Relaxed point defects in LiAg2I3 (Imm2)

Each is one defect in a periodic cell, named by the atoms that it adds and removes. Nearby atoms may have rearranged, and its site needn't be the most stable one. Unless it was free, the lattice is the bulk crystal's, which may come from another functional.

One interstitial H atom (Ag16HI24Li8, charge +1), loosely relaxed in r2SCAN+rVV10:
49
Lattice="9.1737 0 -6.4294 -9.1737 0 -6.4294 0 13.6712 0" pbc="T T T"
I -2.257 9.05 -11.262
I 2.262 9.052 -11.261
I -2.27 4.628 -11.245
I 2.27 4.633 -11.249
Ag 2.488 2.222 -9.875
Ag -2.439 2.224 -9.843
Li -2.346 6.853 -9.67
Li 2.336 6.856 -9.667
Ag -2.345 11.396 -9.728
Ag 2.37 11.398 -9.728
H 0.013 0.21 -8.361
I 0.015 1.888 -8.21
I -4.582 6.878 -8.158
I -0.007 6.886 -8.242
I 4.571 6.869 -8.152
I 0.006 11.492 -8.084
I -4.543 2.26 -8
I 4.55 2.253 -7.996
I -4.556 11.429 -8.018
I 4.571 11.427 -8.016
Ag -4.621 4.64 -6.479
Ag 4.621 4.629 -6.471
Ag 0.008 9.063 -6.453
Li -4.598 13.663 -6.503
Li 4.575 13.656 -6.495
Ag -4.599 9.095 -6.423
Ag 4.608 9.093 -6.425
Ag -0.008 5.399 -5.94
Li -0.015 13.193 -5.905
I -6.89 13.613 -5.029
I 6.865 13.62 -5.019
I -2.405 0.056 -4.882
I 2.377 0.059 -4.886
I -2.369 4.637 -4.768
I 2.355 4.632 -4.776
I -2.279 9.097 -4.832
I 2.288 9.098 -4.829
Ag -2.307 2.305 -3.167
Ag 2.313 2.307 -3.164
Li -2.326 6.898 -3.191
Li 2.317 6.891 -3.2
Ag -2.321 11.422 -3.234
Ag 2.341 11.427 -3.233
I -0.003 6.841 -1.776
I 0.005 11.444 -1.653
I 0 2.241 -1.591
Ag 0 4.61 -0.068
Ag 0.004 9.097 -0.097
Li -0.018 13.657 -0.07

One interstitial H atom (Ag16HI24Li8, charge -1), loosely relaxed in r2SCAN+rVV10:
49
Lattice="9.1737 0 -6.4294 -9.1737 0 -6.4294 0 13.6712 0" pbc="T T T"
Ag 0.08 4.532 -12.773
Li 0.078 13.669 -12.738
I -2.285 4.557 -11.203
I 2.289 13.393 -11.168
I 2.286 4.74 -11.061
Ag 2.302 2.196 -9.886
Ag -2.389 11.299 -9.877
Li -2.398 6.917 -9.79
Ag -2.286 2.249 -9.555
Li 2.285 7.314 -9.33
Ag 2.293 10.569 -9.1
I -0.228 6.669 -8.178
I 4.806 6.657 -8.194
H 2.292 8.913 -8.152
I -4.559 6.749 -8.117
I -0.205 11.6 -8.077
I 4.782 11.611 -8.085
I -4.614 2.232 -7.954
I 0.086 2.212 -8.044
I 4.503 2.22 -8.037
I -4.513 11.514 -7.991
Ag 0.793 9.108 -6.986
Ag 3.775 9.096 -6.982
Ag -4.355 9.091 -6.477
Ag 8.94 9.089 -6.491
Li -0.016 0.044 -6.408
Li 4.58 0.044 -6.401
Ag 0.001 4.491 -6.414
Ag 4.608 4.501 -6.397
Li -4.68 0.004 -6.31
Ag -4.651 4.56 -6.32
I -6.884 9.043 -5.153
I 6.527 9.041 -5.053
I -1.942 9.03 -5.044
I -2.302 0.076 -4.922
I 6.87 0.074 -4.925
I 2.283 13.654 -4.92
I -2.276 4.559 -4.774
I 2.296 4.62 -4.787
I 2.274 9.08 -4.488
Li -2.182 6.912 -3.352
Ag -2.212 11.293 -3.443
Ag 2.315 2.259 -3.237
Ag -2.295 2.255 -3.12
Li 2.287 6.768 -3.087
Ag 2.291 11.506 -3.067
I -0.024 6.734 -1.675
I -0.076 11.512 -1.557
I 0.048 2.203 -1.53

One interstitial H atom (Ag16HI24Li8, atomic moments summing to 0.8 μB), relaxed in r2SCAN+rVV10:
49
Lattice="9.1737 0 -6.4294 -9.1737 0 -6.4294 0 13.6712 0" pbc="T T T"
Li 0.085 13.648 -12.717
I -2.304 4.611 -11.199
I 2.288 13.295 -11.123
Ag -2.503 11.304 -9.883
Ag 2.31 2.052 -9.722
Li 2.285 6.703 -9.729
Li -2.345 6.939 -9.729
Ag -2.34 2.262 -9.617
Ag 2.299 10.793 -9.144
I -0.028 6.782 -8.222
I 4.608 6.769 -8.238
I -4.566 6.811 -8.115
I -0.257 11.598 -8.104
I 4.847 11.581 -8.095
I -4.613 2.176 -7.95
I 0.012 2.25 -8.047
I 4.577 2.248 -8.015
H 2.286 9.379 -7.919
I -4.566 11.45 -7.947
Ag 0.696 9.197 -6.902
Ag 3.863 9.173 -6.903
Ag -0.008 4.563 -6.451
Li -0.014 0.071 -6.412
Li 4.586 0.053 -6.404
Ag 9.15 4.542 -6.438
Ag -4.551 4.565 -6.421
Ag 4.606 4.583 -6.437
Ag -4.453 9.071 -6.388
Ag 9.044 9.099 -6.395
Li -4.682 13.643 -6.286
I -1.977 9.016 -5.052
I 6.567 9.024 -5.049
I -2.291 0.043 -4.928
I 6.866 0.043 -4.93
I -6.882 8.951 -4.907
I 2.283 13.661 -4.934
I -6.878 4.447 -4.822
I -2.264 4.604 -4.768
I 2.292 4.605 -4.808
I 2.285 9.071 -4.527
Ag -2.092 11.301 -3.457
Li -2.237 6.932 -3.301
Ag -2.264 2.258 -3.179
Ag 2.311 2.266 -3.22
Li 2.283 6.725 -3.101
Ag 2.303 11.531 -3.098
I -0.033 6.812 -1.672
I 0.034 2.165 -1.54
I -0.022 11.466 -1.524
